Relaxed surfaces of ZnGaLiSi3S3 (Pmc21)

Miller indices refer to the conventional cell with roughly a = 3.8 Å, b = 60.3 Å, c = 6.3 Å. A slab's termination, or an adsorbate's site, needn't be the most stable one. Unless it was free, the lattice is the bulk crystal's, which may come from another functional.

A (122) slab (40 Ga, 40 Li, 120 S, 120 Si and 40 Zn atoms), relaxed in r2SCAN+rVV10 with the first 132 atoms held:
360
Lattice="9.8215 0 0 -4.0182 60.3793 0 0 0 26.0181" pbc="T T F"
S 8.323 14.467 10.841
Li 6.32 8.896 10.939
Si 3.049 21.285 10.95
Si -0.41 35.841 10.908
S 6.314 46.008 10.949
S 1.88 2.257 10.974
Si 5.006 29.103 10.976
Zn 5.768 54.878 11.003
S 6.787 4.391 11.141
Li 1.418 11.107 11.127
Si 4.512 37.974 11.092
S 1.403 48.116 11.119
Si 0.095 31.344 11.156
Li -0.597 42.498 11.217
S 3.45 19.169 11.264
Si 7.962 25.781 11.313
Zn 0.805 59.283 11.293
Li 4.313 44.792 11.399
S 6.266 52.709 11.43
Zn 9.734 1.113 11.47
S 1.866 8.713 11.476
Li 6.322 15.595 11.479
Si 3.049 27.934 11.484
Si 5.007 35.73 11.51
Si -1.358 21.301 11.559
S 1.336 54.868 11.58
S 6.782 11.157 11.677
Li 1.412 17.888 11.664
Si 0.106 37.999 11.703
Si -1.862 32.416 11.843
S 4.773 42.463 11.768
Li -0.592 49.278 11.767
Zn 4.875 5.508 11.886
Si 3.557 25.682 11.915
Li 4.311 51.492 11.935
S -3.591 59.268 11.913
Ga -0.118 7.64 11.958
S 1.869 15.506 12.025
Si 3.051 34.57 12.019
S -0.14 44.793 11.952
S 5.338 1.029 12.085
Si -1.356 27.93 12.093
S 6.782 17.835 12.214
Zn -0.656 55.922 12.223
Si 6.521 22.374 12.263
S 4.772 49.141 12.303
Ga 4.879 12.232 12.431
Si 1.599 24.51 12.421
Si 3.555 32.323 12.446
Si -1.862 39.066 12.377
Ga 2.942 41.19 12.419
Zn 4.269 58.123 12.416
S 0.444 5.426 12.457
S -0.143 51.586 12.493
Ga -0.035 14.315 12.594
Si -1.354 34.572 12.628
S 5.374 7.582 12.654
Ga -2.044 45.878 12.704
Zn 3.376 2.079 12.764
Si 6.509 28.999 12.78
Zn 8.273 4.283 12.924
Si 2.115 22.253 12.862
Ga 2.87 47.96 12.875
S 4.778 55.907 12.852
Si 7.016 24.524 13.033
Si 1.598 31.159 12.954
Si 3.553 38.953 12.976
S -1.46 41.105 13.024
S -0.129 58.04 13.028
S 0.511 12.165 13.079
Ga 4.951 18.988 13.06
Ga -2.127 52.569 13.141
S 5.421 14.273 13.248
Li 3.418 8.702 13.346
Si 6.51 35.648 13.315
S 8.8 2.064 13.381
Si 0.147 21.092 13.357
Si 2.104 28.91 13.383
S 3.412 45.815 13.356
Zn 2.866 54.685 13.409
S 3.885 4.198 13.548
Li 8.337 10.914 13.534
Si 1.61 37.781 13.499
S -1.498 47.923 13.526
Si 7.015 31.151 13.563
Li 6.323 42.305 13.623
S 0.549 18.976 13.671
Si 5.06 25.588 13.72
Zn -2.097 59.09 13.7
Li 1.411 44.599 13.806
S 3.365 52.516 13.837
Zn 6.832 0.92 13.877
S 8.786 8.52 13.882
Li 3.42 15.402 13.886
Si 0.148 27.741 13.891
Si 2.106 35.537 13.917
Si 5.562 21.108 13.966
S -1.565 54.675 13.987
S 3.88 10.964 14.084
Li 8.332 17.695 14.071
Si 7.026 37.806 14.11
S 1.872 42.27 14.175
Li 6.328 49.085 14.174
Zn 1.974 5.315 14.293
Si 0.655 25.488 14.322
Si 5.058 32.223 14.25
Li 1.409 51.299 14.342
S 3.329 59.075 14.32
Ga 6.802 7.447 14.365
S 8.789 15.313 14.431
Si 0.149 34.377 14.425
S 6.78 44.599 14.359
S 2.437 0.836 14.492
Si 5.564 27.737 14.5
S 3.881 17.642 14.621
Zn -3.558 55.729 14.63
Si 3.619 22.181 14.67
S 1.871 48.948 14.71
Ga 1.978 12.039 14.837
Si -1.302 24.317 14.828
Si 5.058 38.873 14.783
Ga 0.041 40.997 14.825
Zn 1.367 57.93 14.823
S 7.364 5.233 14.864
Si 0.653 32.13 14.852
S -3.045 51.393 14.9
Ga 6.885 14.122 15.001
Si 5.566 34.379 15.035
S 2.472 7.388 15.06
Ga 4.876 45.685 15.111
Zn 0.475 1.886 15.171
Si 3.607 28.806 15.187
Si 4.823 32.282 6.945
S 1.605 1.651 7.01
S 2.751 58.782 7.025
Si -0.717 27.141 7.152
Si 4.312 27.441 7.153
S 2.509 18.285 7.318
Si -0.196 35.232 7.285
S 8.209 15.318 7.447
S 0.754 49.434 7.418
S 5.156 44.445 7.463
S 5.429 51.913 7.525
S 6.339 5.933 7.565
S 1.591 8.145 7.656
Ga 6.593 8.329 7.673
Si 8.058 22.915 7.71
Si -0.338 39.011 7.71
Zn 4.238 57.163 7.784
Li 0.681 16.864 7.888
Si 7.944 25.304 7.935
Si 7.195 31.566 7.941
Li 0.922 51.664 7.874
Zn 0.595 6.31 8.046
Si 3.079 25.458 8.048
Si -0.712 33.061 7.959
Si 4.248 34.27 8.027
S 4.826 40.906 8.037
S 0.823 56.08 7.958
Si 3.584 23.119 8.085
Zn 0.82 58.351 8.082
S -3.872 58.569 8.11
Zn -0.07 2.152 8.214
S 6.229 12.518 8.228
S 1.774 14.719 8.269
Si 3.019 28.997 8.257
Si 2.27 35.64 8.291
Si 4.999 38.803 8.294
S 4.937 2.413 8.442
Li -0.471 9.333 8.412
Ga 6.315 14.713 8.409
Si 7.87 29.112 8.392
Li 3.432 42.971 8.405
Zn 4.782 4.626 8.499
Ga 1.337 19.602 8.516
Ga -1.138 41.001 8.517
Ga 4.077 45.978 8.477
S -0.615 46.233 8.51
S 6.356 19.82 8.612
Si 5.989 21.986 8.569
Si 3.229 31.38 8.569
Si -2.465 38.174 8.633
S 4.489 48.144 8.582
Ga -0.754 48.451 8.555
Ga 4.111 52.957 8.747
Zn 2.881 1.443 8.827
Ga -0.259 14.038 8.774
Si 0.84 26.086 8.772
Li -2.727 45.05 8.771
Zn 3.969 59.589 8.821
S -0.231 4.504 8.85
Li 4.322 11.319 8.867
Li 4.32 18.39 8.917
Si 5.775 28.144 8.986
Si -1.824 35.887 8.982
S -0.712 52.868 9.02
Zn -0.848 55.103 9
S 4.74 9.038 9.129
Si 1.712 21.87 9.101
Si 3.004 37.813 9.142
S -0.208 11.737 9.17
Li 2.416 49.283 9.164
S 4.233 55.201 9.157
Si 1.12 32.424 9.331
Li -2.815 51.718 9.311
Zn 7.625 5.721 9.45
Si 6.402 25.95 9.525
S -2.149 42.693 9.461
S -0.579 59.507 9.457
Ga 2.864 7.911 9.559
S 4.837 15.879 9.581
Si 5.973 34.749 9.565
S 8.257 1.293 9.691
S -0.161 18.301 9.728
Si 1.451 28.13 9.743
S 2.563 44.872 9.726
Si -0.461 22.662 9.754
Si 1.034 39.118 9.8
Zn 2.171 56.151 9.835
Zn -2.589 58.38 9.939
S 3.329 5.656 10.023
Ga 7.615 12.301 10.027
Si 4.43 24.77 9.981
Si 6.5 32.483 10.026
S -2.204 49.423 9.973
S 2.614 51.775 9.984
S 8.392 7.823 10.134
Ga 5.877 41.336 10.109
Ga 2.932 14.596 10.192
Si 1.532 34.594 10.241
Zn 6.199 2.284 10.299
Si -0.532 29.239 10.332
Ga 0.738 46.087 10.315
S 1.54 41.172 10.387
Ga 7.71 19.3 10.54
Si 4.989 22.52 10.549
Ga 5.759 48.152 10.467
S -2.167 56.138 10.497
Zn 1.381 4.446 10.566
Si 0.113 24.756 10.589
Si 4.513 31.339 10.566
Si 6.501 39.104 10.598
S 2.81 58.268 10.633
S 3.405 12.443 10.686
Ga 0.692 52.791 10.773
Si -0.797 22.087 15.248
Ga 0.016 47.759 15.22
Zn 5.379 4.214 15.313
Si -1.288 30.95 15.322
S 1.884 55.732 15.308
S 7.376 11.976 15.417
Si 0.627 38.722 15.373
S -3.106 57.876 15.395
Ga 2.08 18.925 15.472
Si 4.22 24.304 15.482
S 2.403 14.145 15.648
S 5.504 40.843 15.599
Ga 4.822 52.367 15.55
Li 0.553 8.564 15.705
Si 3.583 35.462 15.723
S 0.511 45.574 15.742
S 5.808 1.906 15.83
Si 6.987 21.025 15.786
Si -0.701 28.716 15.797
Si -1.288 37.381 15.824
S 5.262 47.78 15.943
Zn -0.051 54.503 15.94
S 1.142 3.971 15.956
S 7.414 18.894 16.054
Si 2.249 25.425 16.08
Si 4.145 30.92 16.089
Zn 4.719 58.786 16.172
Si 7.153 27.559 16.258
Li 3.274 41.863 16.253
S 0.421 52.285 16.266
Zn 3.74 0.839 16.433
S 5.889 8.244 16.386
S 0.991 10.795 16.433
Si -0.836 35.147 16.435
Li -1.551 44.365 16.368
S 5.39 54.48 16.358
Li 5.382 17.503 16.535
Si 2.567 21.109 16.5
S -1.02 42.042 16.477
Li 0.255 15.182 16.574
Si 4.037 37.653 16.59
S 3.986 44.345 16.75
S 0.215 58.885 16.741
S 9.242 0.613 16.833
Ga 3.854 7.145 16.77
S 5.865 15.114 16.805
Si 7.802 25.376 16.795
Si 2.094 31.999 16.773
Zn -1.504 57.287 16.833
Ga 4.173 13.65 16.906
Li 3.147 48.921 16.914
Li 6.03 10.708 16.996
Si 2.853 27.494 17.013
Si 6.971 33.968 16.978
S -1.019 48.764 17.011
Li -1.645 51.193 17.008
Ga 2.3 45.779 17.121
Ga -2.746 47.345 17.145
Zn 7.596 2.221 17.161
Ga 8.929 11.944 17.242
S 0.846 17.759 17.154
Zn 3.425 55.431 17.193
Si 0.439 22.182 17.273
Si 1.992 38.819 17.327
S 3.913 51.205 17.279
Zn 2.965 3.702 17.357
S 4.67 5.081 17.364
Si 5.685 24.485 17.381
Si 7.643 31.588 17.361
Ga -2.684 40.628 17.411
Zn -0.162 5.129 17.455
Ga -0.789 19.337 17.638
Si 0.667 24.573 17.551
Si 2.831 34.254 17.587
Ga 2.191 52.602 17.563
Si 0.616 28.189 17.74
Si 0.175 30.609 17.735
Zn 1.99 58.096 17.703
S 0.348 7.317 17.814
S -1.015 55.438 17.844
Si 4.53 20.74 17.855
Si 6.433 22.127 17.869
Si 5.615 28.214 17.851
Si 5.84 36.808 17.907
Si -2.042 38.23 17.872
Zn -2.697 53.878 17.939
Li 7.814 8.459 18.011
S 4.03 57.595 18.027
Si 5.535 30.584 18.05
S 2.176 40.744 18.121
Li 2.538 10.523 18.203
S -0.712 13.897 18.211
Si 0.293 37.372 18.159
Zn 0.614 1.978 18.263
S 4.42 12.049 18.308
Si 0.652 35.104 18.314
S 2.846 1.721 18.412
S -2.261 45.645 18.358
S 2.3 7.681 18.54
S 4.733 18.837 18.619
Si 4.414 26.409 18.648
Si 5.258 34.665 18.572
Li 5.945 43.83 18.582
Li -0.157 47.086 18.598
S 2.239 47.301 18.587
S 8.707 3.468 18.71
S 7.835 10.603 18.671
Li 2.508 18.17 18.728
Si -0.611 26.147 18.652
Li -0.24 41.522 18.682
Li 6.967 12.869 18.899
S -2.713 51.976 18.877
S 2.411 54.313 18.852
Si -1.137 21.33 18.991
S 6.944 41.803 19.241

A (102) slab (40 Ga, 40 Li, 120 S, 120 Si and 40 Zn atoms), relaxed in r2SCAN+rVV10 with the first 132 atoms held:
360
Lattice="9.8215 0 0 0 60.1859 0 0 0 26.1156" pbc="T T F"
Si 0.147 21.174 10.929
Si 5.06 25.684 10.932
Si 0.148 27.845 10.93
Si 5.058 32.341 10.93
Si 0.149 34.502 10.932
Si 5.058 39.012 10.929
S 5.338 1.073 11.266
S 0.444 5.486 11.286
S 5.374 7.651 11.309
S 0.463 52.535 11.309
S 5.355 54.7 11.286
S 0.428 59.113 11.266
S 0.511 12.253 11.366
S 5.421 14.369 11.366
S 0.549 19.09 11.412
S 5.459 41.096 11.412
S 0.511 45.817 11.366
S 5.422 47.933 11.366
Si 5.562 21.238 11.535
Si 0.655 25.633 11.54
Si 5.564 27.889 11.537
Si 0.653 32.297 11.537
Si 5.566 34.552 11.54
Si 0.652 38.948 11.535
Zn 8.273 4.384 11.842
Zn 3.362 55.802 11.842
Zn 3.376 2.174 11.859
Li 3.418 8.823 11.91
Li 8.337 11.043 11.92
Li 3.42 15.544 11.912
Li 8.332 17.845 11.913
Li 3.421 42.341 11.913
Li 8.331 44.642 11.912
Li 3.427 49.143 11.92
Li 8.329 51.363 11.91
Zn 8.287 58.011 11.859
Si 8.519 24.506 12.138
Si 3.607 29.009 12.137
Si 8.518 31.177 12.137
Si 3.608 35.68 12.138
Si 3.619 22.365 12.151
Si 8.53 37.821 12.151
S 8.8 2.209 12.475
S 3.885 4.349 12.471
S 8.786 8.684 12.459
S 3.88 11.137 12.464
S 8.789 15.5 12.463
S 3.881 17.836 12.465
S 8.791 42.349 12.465
S 3.878 44.686 12.463
S 8.791 49.049 12.464
S 3.875 51.502 12.459
S 8.796 55.837 12.471
S 3.889 57.977 12.475
Si 4.115 24.569 12.746
Si 9.024 28.969 12.745
Si 4.113 31.217 12.745
Si 9.025 35.617 12.746
Si 9.035 22.292 12.758
Si 4.124 37.894 12.758
Ga 6.802 7.653 13.025
Ga 1.891 52.533 13.025
Zn 6.832 1.108 13.061
Zn 1.974 5.522 13.124
Ga 1.978 12.268 13.129
Ga 6.885 14.358 13.125
Ga 1.975 45.828 13.125
Ga 6.888 47.918 13.129
Zn 6.884 54.663 13.124
Zn 1.921 59.078 13.061
Ga 2.05 19.053 13.216
Ga 6.961 41.132 13.216
Si 7.067 21.174 13.344
Si 2.159 25.684 13.346
Si 7.067 27.845 13.344
Si 2.157 32.341 13.344
Si 7.069 34.502 13.346
Si 2.156 39.012 13.344
S 2.437 1.073 13.681
S 7.364 5.486 13.7
S 2.472 7.651 13.723
S 7.383 52.535 13.723
S 2.453 54.7 13.7
S 7.348 59.113 13.681
S 7.431 12.253 13.781
S 2.52 14.369 13.78
S 7.469 19.09 13.826
S 2.558 41.096 13.826
S 7.43 45.817 13.78
S 2.52 47.933 13.781
Si 2.661 21.238 13.95
Si 7.571 38.948 13.95
Si 7.575 25.633 13.954
Si 2.662 27.889 13.952
Si 7.573 32.297 13.952
Si 2.664 34.552 13.954
Zn 0.475 2.174 14.273
Zn 5.371 4.384 14.257
Li 0.517 8.823 14.324
Li 5.436 11.043 14.334
Li 0.518 15.544 14.326
Li 5.43 17.845 14.327
Li 0.52 42.341 14.327
Li 5.429 44.642 14.326
Li 0.525 49.143 14.334
Li 5.427 51.363 14.324
Zn 0.461 55.802 14.257
Zn 5.385 58.011 14.273
Si 0.717 22.365 14.565
Si 5.617 24.506 14.552
Si 0.706 29.009 14.551
Si 5.617 31.177 14.551
Si 0.707 35.68 14.552
Si 5.628 37.821 14.565
S 5.898 2.209 14.89
S 0.984 4.349 14.885
S 5.884 8.684 14.873
S 0.978 11.137 14.879
S 5.888 15.5 14.877
S 0.979 17.836 14.88
S 5.89 42.349 14.88
S 0.977 44.686 14.877
S 5.889 49.049 14.879
S 0.974 51.502 14.873
S 5.894 55.837 14.885
S 0.987 57.977 14.89
Si 6.133 22.292 15.172
Si 1.213 24.569 15.161
Si 6.122 28.969 15.159
Si 1.211 31.217 15.159
Si 6.124 35.617 15.161
Si 1.223 37.894 15.172
Si 0.425 21.973 7.203
Si 5.335 38.213 7.203
Si 5.314 25.017 7.334
Si 0.404 35.169 7.334
S 5.012 2.202 7.389
Si 0.371 28.616 7.396
Si 5.281 31.57 7.396
S 0.102 57.984 7.389
S 0.111 4.472 7.471
S 9.773 11.258 7.533
S 4.737 15.54 7.531
S 9.615 17.902 7.537
S 4.704 42.284 7.537
S 9.648 44.646 7.531
S 4.862 48.928 7.533
S 5.021 55.714 7.471
S 4.697 8.712 7.553
S 9.608 51.474 7.553
Li 0.21 8.992 7.886
Li 5.045 10.945 7.933
Li 0.119 15.702 7.939
Li 5.03 44.484 7.939
Li 0.134 49.24 7.933
Li 5.121 51.193 7.886
Zn 9.27 2.504 7.984
Li 4.932 17.845 7.958
Li 0.022 42.341 7.958
Zn 4.36 57.682 7.984
Si 4.797 22.934 8.172
Si 9.669 24.019 8.187
Si 4.743 29.48 8.212
Si 9.654 30.706 8.212
Si 4.758 36.166 8.187
Si 9.707 37.252 8.172
Si 7.709 25.449 8.344
Si 2.783 28.085 8.347
Si 7.694 32.101 8.347
Si 2.799 34.737 8.344
Si 2.781 21.607 8.353
Si 7.692 38.579 8.353
Zn 3.39 1.364 8.509
Zn 8.3 58.821 8.509
Zn 8.223 5.395 8.652
Ga 8.239 19.061 8.724
Ga 3.328 41.125 8.724
Zn 3.313 54.79 8.652
S 3.503 5.455 8.818
S 8.395 7.623 8.815
Ga 3.356 7.651 8.828
Ga 8.323 12.123 8.823
Ga 3.371 14.566 8.82
S 3.429 19.489 8.802
S 8.34 40.697 8.802
Ga 8.282 45.62 8.82
Ga 3.412 48.063 8.823
Ga 8.267 52.535 8.828
S 3.485 52.563 8.815
S 8.414 54.731 8.818
S 8.188 0.942 8.968
S 3.48 12.347 8.99
S 8.345 14.329 9.01
Si 8.63 21.4 8.99
Si 3.639 25.826 8.95
Si 8.555 27.697 8.951
Si 3.645 32.489 8.951
Si 8.55 34.36 8.95
Si 3.719 38.786 8.99
S 3.434 45.857 9.01
S 8.391 47.839 8.99
S 3.277 59.244 8.968
Zn 6.118 2.126 9.32
Li 1.428 18.211 9.283
Li 6.338 41.975 9.283
Zn 1.208 58.06 9.32
Zn 1.52 4.499 9.421
Li 6.312 8.613 9.353
Li 1.454 11.202 9.434
Li 6.303 15.531 9.408
Li 1.393 44.655 9.408
Li 6.365 48.984 9.434
Li 1.402 51.573 9.353
Zn 6.431 55.686 9.421
Si 6.549 28.886 9.631
Si 1.638 31.3 9.631
Si 6.517 22.322 9.674
Si 1.618 24.636 9.65
Si 6.529 35.549 9.65
Si 1.606 37.864 9.674
S 6.701 11.04 9.944
S 6.593 17.891 9.877
S 1.683 42.295 9.877
S 1.79 49.146 9.944
S 1.859 2.24 9.981
S 6.826 4.3 10.031
S 1.754 8.778 9.973
S 1.757 15.62 9.965
S 6.668 44.566 9.965
S 6.665 51.408 9.973
S 1.915 55.886 10.031
S 6.77 57.946 9.981
Si 2.092 22.436 10.4
Si 7.005 24.51 10.363
Si 2.095 29.079 10.351
Si 7.006 31.107 10.351
Si 2.094 35.676 10.363
Si 7.002 37.75 10.4
Zn 4.889 5.471 10.725
Ga 9.673 7.617 10.688
Ga 4.763 52.569 10.688
Zn 9.799 54.715 10.725
Zn 9.758 1.087 10.756
Ga 4.885 12.275 10.825
Ga 9.784 14.366 10.821
Ga 4.79 19.162 10.799
Ga 9.701 41.023 10.799
Ga 4.873 45.819 10.821
Ga 9.796 47.911 10.825
Zn 4.847 59.099 10.756
Ga 3.949 7.637 15.412
Ga 8.859 52.549 15.412
Zn 8.894 5.468 15.515
Zn 3.983 54.718 15.515
Zn 3.92 1.207 15.635
Ga 8.923 12.279 15.61
Ga 4.015 14.362 15.595
Ga 8.925 45.824 15.595
Ga 4.012 47.907 15.61
Zn 8.83 58.979 15.635
Ga 9.004 19.122 15.698
Si 4.146 21.158 15.741
Si 9.086 25.778 15.737
Si 4.174 27.786 15.73
Si 9.085 32.4 15.73
Si 4.175 34.408 15.737
Si 9.056 39.028 15.741
Ga 4.093 41.064 15.698
S 9.333 1.045 16.034
S 4.422 59.141 16.034
S 4.334 5.461 16.098
S 9.36 7.685 16.099
S 4.486 12.216 16.133
S 9.396 47.97 16.133
S 4.449 52.501 16.099
S 9.245 54.725 16.098
S 9.361 14.429 16.155
S 4.529 19.068 16.182
S 9.44 41.118 16.182
S 4.45 45.757 16.155
Si 4.66 25.587 16.431
Si 9.544 27.994 16.45
Si 4.633 32.192 16.45
Si 9.571 34.599 16.431
Si 9.561 21.353 16.468
Si 4.65 38.833 16.468
Zn 7.337 1.98 16.861
Zn 2.228 4.272 16.873
Li 2.423 17.83 16.872
Li 7.333 42.356 16.872
Zn 7.138 55.914 16.873
Zn 2.426 58.206 16.861
Li 2.462 11.108 16.962
Li 7.373 49.078 16.962
S 7.834 4.267 17.148
Li 7.365 8.741 17.148
Li 7.322 15.646 17.053
Si 2.664 24.431 17.093
Si 7.537 29.166 17.137
Si 2.626 31.02 17.137
Si 7.575 35.755 17.093
Li 2.411 44.54 17.053
Li 2.454 51.445 17.148
S 2.923 55.919 17.148
S 7.848 11.121 17.208
S 2.974 15.493 17.231
Si 7.522 22.513 17.163
Si 2.611 37.673 17.163
S 7.885 44.693 17.231
S 2.937 49.065 17.208
Ga 1.35 7.45 17.336
S 3.151 8.7 17.259
S 8.061 51.486 17.259
Ga 6.261 52.735 17.336
S 2.961 2.247 17.444
S 7.852 18.074 17.38
S 2.941 42.112 17.38
S 7.872 57.939 17.444
Ga 6.255 12.673 17.542
Ga 1.338 13.977 17.524
Ga 6.248 46.209 17.524
Ga 1.345 47.513 17.542
Zn 1.258 0.757 17.58
Zn 6.078 5.723 17.56
Zn 1.168 54.463 17.56
Zn 6.169 59.429 17.58
Ga 6.248 19.632 17.691
Si 3.591 22.271 17.736
Si 8.38 24.767 17.724
Si 3.476 28.766 17.737
Si 8.386 31.42 17.737
Si 3.469 35.419 17.724
Si 8.502 37.915 17.736
Ga 1.337 40.554 17.691
Si 1.651 20.94 17.896
Si 6.444 26.196 17.875
Si 1.517 27.366 17.872
Si 6.428 32.82 17.872
Si 1.533 33.99 17.875
Si 6.562 39.245 17.896
S 6.327 1.141 18.623
S 1.283 5.658 18.62
Zn 8.792 5.849 18.583
Zn 3.882 54.337 18.583
S 6.193 54.528 18.62
S 1.416 59.045 18.623
S 1.37 12.229 18.664
S 6.286 14.387 18.722
Si 0.989 25.271 18.677
Si 5.888 28.277 18.715
Si 0.977 31.909 18.715
Si 5.9 34.915 18.677
S 1.376 45.799 18.722
S 6.281 47.957 18.664
S 1.691 19.163 18.801
S 6.602 41.023 18.801
Si 5.889 21.73 18.864
Si 0.978 38.456 18.864
S 7.002 7.146 18.975
S 2.092 53.04 18.975

A (011) slab (16 Ga, 16 Li, 48 S, 48 Si and 16 Zn atoms), relaxed in r2SCAN+rVV10 with the first 60 atoms held:
144
Lattice="3.7748 0 0 0 60.5129 0 0 0 27.6912" pbc="T T F"
Si 0 27.392 11.314
Si 1.887 35.205 11.296
S 0 0.485 11.405
Ga 0 52.23 11.463
Si 0 31.902 11.638
Si 1.887 24.072 11.662
S 1.887 57.733 11.748
Li 1.887 48.872 11.946
Si 0 20.757 12.006
Si 1.887 28.592 11.984
Li 1.887 17.417 12.062
S 0 54.476 12.111
Si 0 25.275 12.333
Ga 0 45.575 12.288
Ga 0 13.949 12.431
S 1.887 51.291 12.398
Li 1.887 42.105 12.643
Si 1.887 21.953 12.694
Li 1.887 10.652 12.777
S 0 18.749 12.847
S 0 47.757 12.918
Ga 0 7.267 12.998
S 1.887 15.158 13.017
S 1.887 44.513 13.111
Si 0 38.825 13.278
Zn 1.887 4.018 13.368
S 0 11.944 13.498
Si 1.887 35.511 13.626
Zn 0 0.762 13.724
S 1.887 8.379 13.719
S 0 40.963 13.686
Si 0 32.19 13.971
S 0 5.203 14.096
Zn 1.887 58.011 14.071
Si 1.887 37.797 14.198
Si 1.887 28.876 14.317
S 1.887 1.941 14.413
Si 0 34.472 14.531
Zn 0 54.688 14.493
Si 0 25.57 14.665
Li 1.887 51.404 14.827
S 0 59.189 14.752
Si 1.887 31.155 14.874
Si 1.887 22.27 15.025
S 1.887 55.93 15.088
Ga 0 18.957 15.185
Si 0 27.845 15.22
Ga 0 47.98 15.2
Li 1.887 15.454 15.424
Li 1.887 44.72 15.527
S 0 52.653 15.49
Si 1.887 24.542 15.567
Ga 0 12.197 15.777
S 1.887 49.179 15.785
S 1.887 17.808 15.902
Si 0 21.229 15.908
Ga 0 41.243 16.017
Li 1.887 8.769 16.119
S 0 45.979 16.261
S 0 14.374 16.402
Si 1.887 34.696 6.967
S 0 40.205 7.45
Si 0 38.155 7.623
Si 1.887 28.175 7.698
Si 1.887 36.863 7.865
Si 0 33.951 8.161
Si 0 31.657 8.265
Si 1.887 21.621 8.387
Zn 1.887 57.719 8.509
S 0 58.881 8.476
Si 1.887 30.36 8.573
S 1.887 55.457 8.804
Si 0 27.415 8.874
Ga 0 47.371 8.885
Li 1.887 50.787 8.871
Zn 0 54.26 8.897
Si 0 25.123 8.968
S 0 52.084 9.172
Si 1.887 23.813 9.271
Ga 0 11.564 9.498
Ga 0 18.587 9.468
S 1.887 48.586 9.482
S 1.887 17.26 9.554
Si 0 20.924 9.62
Li 1.887 44.075 9.674
Ga 0 40.565 9.763
S 0 45.368 9.989
S 0 13.759 10.14
Li 1.887 15.029 10.239
S 1.887 41.833 10.217
Li 1.887 8.196 10.263
S 1.887 10.504 10.288
Si 1.887 37.302 10.263
Si 0 34.007 10.577
S 0 7.017 10.736
S 1.887 3.769 10.847
Zn 0 58.723 10.821
Si 0 38.499 10.944
Si 1.887 30.697 10.964
Zn 1.887 55.512 11.314
Zn 1.887 1.637 11.398
Zn 0 4.894 11.387
S 1.887 42.529 16.409
S 1.887 11.108 16.505
Si 1.887 38.085 16.591
Zn 1.887 2.141 16.883
S 0 7.792 17.037
Si 0 34.457 16.98
Si 1.887 35.794 16.992
S 1.887 4.367 17.222
Zn 0 59.189 17.198
Si 1.887 31.442 17.251
Si 0 39.22 17.329
S 0 1.057 17.564
Zn 0 5.612 17.558
Zn 1.887 56.143 17.57
Si 0 27.804 17.673
Si 1.887 29.152 17.661
Ga 0 52.97 17.784
Si 1.887 24.787 17.937
S 1.887 58.369 18.086
Si 0 32.457 18.241
Li 1.887 49.655 18.216
Si 0 21.141 18.343
Li 1.887 18.022 18.433
Si 1.887 22.497 18.371
S 0 55.151 18.378
Li 1.887 43.247 18.606
Ga 0 46.394 18.592
S 1.887 52.004 18.646
Ga 0 14.579 18.766
Si 0 25.804 18.937
Li 1.887 11.263 19.014
S 0 19.317 19.241
S 0 48.495 19.229
Ga 0 8.128 19.307
S 1.887 15.801 19.253
S 1.887 45.322 19.436
Zn 0 1.875 19.709
Zn 1.887 4.6 19.791
S 0 12.621 19.791
S 0 5.873 20.076
S 1.887 9.103 20.116
S 1.887 2.514 20.731
